Relaxed crystal structures

Ca2SnO4 (Pbam), relaxed in PBEsol:
{"group": "Pbam", "cell": {"a": 5.728, "b": 9.669, "c": 3.264}, "sites": [["Ca", "4g", 0.0711, 0.3182, 0], ["Sn", "2b", 0, 0, 0.5], ["O", "4g", 0.2294, 0.0485, 0], ["O", "4h", 0.1362, 0.8056, 0.5]]}
